Relaxed point defects in CuSbSe2 (Pnma)

Each is one defect in a periodic cell, named by the atoms that it adds and removes. Nearby atoms may have rearranged, and its site needn't be the most stable one. Unless it was free, the lattice is the bulk crystal's, which may come from another functional.

Sn in place of one Sb atom (Cu16Sb15Se32Sn, charge -1), loosely relaxed in r2SCAN+rVV10:
64
Lattice="6.3465 -7.9378 0 6.3465 7.9378 0 0 0 14.9235" pbc="T T T"
Sb 4.609 -4.982 0.839
Sb 10.955 -0.953 0.832
Sb 4.594 -0.984 0.878
Sb 4.593 2.986 0.879
Se 7.143 -0.983 1.434
Se 7.144 2.967 1.437
Se 7.13 -4.929 1.467
Se 7.125 6.921 1.466
Cu 1.559 0.997 2.509
Se 3.937 -2.973 2.613
Cu 7.914 -2.956 2.562
Se 10.298 -2.97 2.614
Se 3.95 0.998 2.631
Cu 7.902 0.992 2.565
Se 10.295 0.996 2.613
Cu 7.895 4.947 2.566
Se 7.123 -2.969 4.832
Se 0.792 0.99 4.807
Se 7.13 0.99 4.833
Se 7.118 4.954 4.838
Cu 4.732 -2.972 4.876
Cu 4.743 0.997 4.893
Cu 11.094 0.997 4.883
Cu 4.728 4.957 4.881
Se 3.979 -4.96 6.011
Se 3.978 -0.992 6.027
Se 10.325 -0.988 6.01
Se 3.976 2.977 6.033
Sb 7.771 -4.968 6.57
Sb 1.428 -0.989 6.572
Sb 7.781 -0.995 6.583
Sb 7.779 2.977 6.582
Sb 4.914 -2.993 8.34
Sb 4.912 0.99 8.328
Sb 4.913 4.98 8.337
Sb 11.269 0.993 8.361
Se 8.706 -2.962 8.866
Se 2.362 0.985 8.891
Se 8.715 0.988 8.898
Se 8.705 4.939 8.861
Cu 7.953 -4.953 10.002
Cu 1.585 -1.022 9.993
Cu 7.947 -0.998 10.038
Cu 7.947 2.973 10.033
Se 5.561 -4.967 10.122
Se 5.559 -0.996 10.083
Se 11.892 -0.989 10.12
Se 5.562 2.981 10.073
Se 8.745 -4.932 12.26
Se 2.376 -1.021 12.252
Se 8.76 -0.98 12.293
Cu 4.782 2.996 12.345
Se 8.731 2.968 12.294
Cu 4.773 -5.005 12.413
Cu 4.758 -1.018 12.356
Cu 11.156 -0.947 12.425
Se 5.555 -2.983 13.475
Se 5.536 0.989 13.457
Se 5.559 4.962 13.482
Se 5.595 -6.936 13.583
Sb 8.125 -3.016 13.981
Sb 8.119 5.002 13.982
Sb 8.072 0.989 14.053
Sn 1.875 0.993 14.161

Sn in place of one Sb atom (Cu16Sb15Se32Sn, atomic moments summing to 0.8 μB), relaxed in r2SCAN+rVV10:
64
Lattice="6.3465 -7.9378 0 6.3465 7.9378 0 0 0 14.9235" pbc="T T T"
Sb 4.599 -4.971 0.835
Sb 10.947 -0.951 0.829
Sb 4.581 -0.981 0.88
Sb 4.582 2.993 0.884
Se 7.136 -4.931 1.447
Se 7.142 -0.983 1.421
Se 7.141 2.971 1.425
Se 7.132 6.921 1.445
Cu 1.552 0.994 2.503
Se 3.942 -2.976 2.611
Cu 7.912 -2.959 2.554
Se 10.298 -2.959 2.612
Se 3.945 1 2.628
Cu 7.9 0.993 2.552
Se 10.295 1 2.603
Cu 7.9 4.951 2.558
Se 7.131 -6.947 4.798
Se 7.117 -2.967 4.82
Se 7.126 0.99 4.82
Se 7.112 4.95 4.825
Cu 4.726 -2.973 4.877
Cu 4.737 0.993 4.892
Cu 11.086 0.993 4.877
Cu 4.722 4.954 4.881
Se 3.975 -4.963 6.01
Se 3.97 -0.993 6.025
Se 10.321 -0.991 6.01
Se 3.97 2.973 6.029
Sb 7.758 -4.963 6.555
Sb 1.411 -0.993 6.556
Sb 7.773 -0.99 6.572
Sb 7.771 2.971 6.571
Sb 4.905 -2.996 8.337
Sb 4.895 0.99 8.325
Sb 11.258 0.993 8.349
Sb 4.902 4.969 8.336
Se 8.705 -2.97 8.899
Se 2.359 0.989 8.927
Se 8.714 0.991 8.911
Se 8.705 4.948 8.892
Cu 7.955 -4.95 10.031
Cu 1.595 -1.016 10.019
Cu 7.951 -0.995 10.037
Cu 7.949 2.974 10.033
Se 5.565 -4.969 10.11
Se 5.568 -0.995 10.071
Se 5.567 2.977 10.075
Se 5.559 6.949 10.096
Se 2.391 -1.012 12.271
Cu 4.767 -1.018 12.328
Se 8.752 -0.976 12.29
Se 2.412 2.998 12.279
Cu 4.791 2.997 12.335
Se 8.73 2.964 12.291
Cu 4.766 -4.994 12.389
Cu 11.141 -0.958 12.377
Se 5.52 0.985 13.441
Se 5.558 -6.943 13.536
Se 5.544 -2.983 13.455
Se 5.546 4.972 13.462
Sb 8.098 -3.002 13.974
Sb 8.051 0.99 14.05
Sb 8.097 4.988 13.976
Sn 1.814 0.99 14.149

Sn in place of one Sb atom (Cu32Sb31Se64Sn, charge +1), loosely relaxed in r2SCAN+rVV10:
128
Lattice="-12.6931 -7.9378 0 12.6931 -7.9378 0 0 -7.9378 14.9235" pbc="T T T"
Sb -1.751 -8.913 0.844
Sb -1.751 -4.962 0.848
Sb -1.747 -12.89 0.905
Sb 4.594 -12.898 0.886
Sb -8.094 -8.923 0.886
Sb 4.571 -8.918 0.882
Sb 10.945 -8.932 0.906
Sb 4.573 -4.963 0.886
Se -5.564 -12.905 1.421
Se 0.796 -12.904 1.44
Se 0.783 -8.953 1.432
Se -11.897 -8.926 1.437
Se -5.551 -8.939 1.438
Se 7.126 -8.924 1.424
Se -5.554 -4.96 1.431
Se 0.782 -4.932 1.437
Cu 1.564 -14.883 2.541
Cu -4.764 -10.933 2.536
Cu 1.584 -10.917 2.528
Cu 7.917 -10.901 2.526
Cu -4.761 -6.942 2.531
Cu 1.571 -6.941 2.488
Cu 7.922 -6.942 2.525
Cu 1.585 -2.96 2.536
Se -2.398 -14.884 2.645
Se -8.736 -10.914 2.637
Se -2.389 -10.911 2.638
Se 3.956 -10.914 2.636
Se -8.744 -6.948 2.644
Se -2.388 -6.945 2.612
Se 3.951 -6.947 2.649
Se -2.397 -2.982 2.641
Se -5.566 -14.88 4.807
Se 0.773 -14.881 4.813
Se -11.913 -10.906 4.808
Se -5.574 -10.915 4.806
Se 0.779 -10.92 4.805
Se 7.119 -10.906 4.803
Se -5.57 -6.943 4.802
Se 0.776 -6.941 4.778
Cu -1.607 -14.88 4.922
Cu 4.747 -14.899 4.925
Cu -7.955 -10.91 4.92
Cu -1.598 -10.936 4.919
Cu 4.739 -10.912 4.918
Cu 11.098 -10.919 4.918
Cu 4.752 -6.962 4.921
Cu -1.609 -6.944 4.906
Se -2.382 -16.872 6.022
Se -8.732 -12.905 6.007
Se -2.388 -12.906 6.03
Se 3.958 -12.904 6.016
Se -8.741 -8.935 6.028
Se -2.377 -8.937 6.001
Se 3.956 -8.936 6.018
Se -2.382 -4.965 6.011
Sb 1.404 -16.87 6.559
Sb -4.936 -12.89 6.562
Sb 1.414 -12.885 6.559
Sb 7.765 -12.892 6.553
Sb -4.918 -8.922 6.555
Sb 1.407 -8.91 6.552
Sb 7.765 -8.922 6.559
Sb 1.417 -4.97 6.552
Sb -7.766 -14.897 8.337
Sb -1.417 -14.898 8.348
Sb -7.76 -10.943 8.337
Sb 4.935 -10.914 8.337
Sb -1.402 -6.961 8.335
Sb -1.419 -18.865 8.355
Sb 4.922 -14.895 8.355
Sb -1.414 -10.931 8.352
Se 2.393 -18.859 8.901
Se -3.954 -14.882 8.908
Se 8.745 -14.879 8.885
Se -3.954 -10.918 8.903
Se 2.393 -10.896 8.896
Se 8.736 -10.913 8.908
Se 2.383 -6.947 8.89
Se 2.4 -14.875 8.967
Cu -4.74 -16.86 9.991
Cu 1.618 -16.884 9.997
Cu -11.082 -12.896 9.991
Cu -4.737 -12.904 9.998
Cu 1.617 -12.862 9.993
Cu 7.967 -12.906 9.997
Cu -4.716 -8.922 9.984
Cu 1.61 -8.931 10.001
Se -0.762 -16.872 10.111
Se 5.603 -16.884 10.082
Se -7.117 -12.911 10.099
Se -0.763 -12.911 10.111
Se 5.596 -12.899 10.088
Se 11.923 -12.914 10.1
Se -0.771 -8.935 10.1
Se 5.574 -8.934 10.101
Se 2.402 -20.859 12.264
Se -3.961 -16.876 12.272
Se 2.422 -16.889 12.257
Cu 4.791 -16.889 12.327
Se 8.748 -16.875 12.262
Se -3.961 -12.901 12.276
Se 2.413 -12.884 12.259
Cu 4.779 -12.894 12.335
Se 8.745 -12.903 12.267
Se 2.396 -8.919 12.272
Cu -1.576 -20.858 12.376
Cu -7.925 -16.889 12.377
Cu -1.581 -16.85 12.382
Cu -7.916 -12.892 12.375
Cu -1.583 -12.924 12.385
Cu -1.571 -8.922 12.374
Se -0.792 -18.853 13.438
Se 5.547 -14.888 13.431
Se -0.795 -10.919 13.445
Se 5.557 -18.852 13.477
Se -7.145 -14.889 13.466
Se -0.797 -14.886 13.502
Se 11.903 -14.887 13.481
Se 5.554 -10.924 13.473
Sb -4.6 -18.861 14.026
Sb 1.758 -18.841 13.954
Sb -10.944 -14.89 14.045
Sb -4.607 -14.896 14.026
Sb 8.085 -14.897 14.003
Sb -4.597 -10.926 14.026
Sb 1.754 -10.945 13.964
Sn 1.789 -14.893 14.113
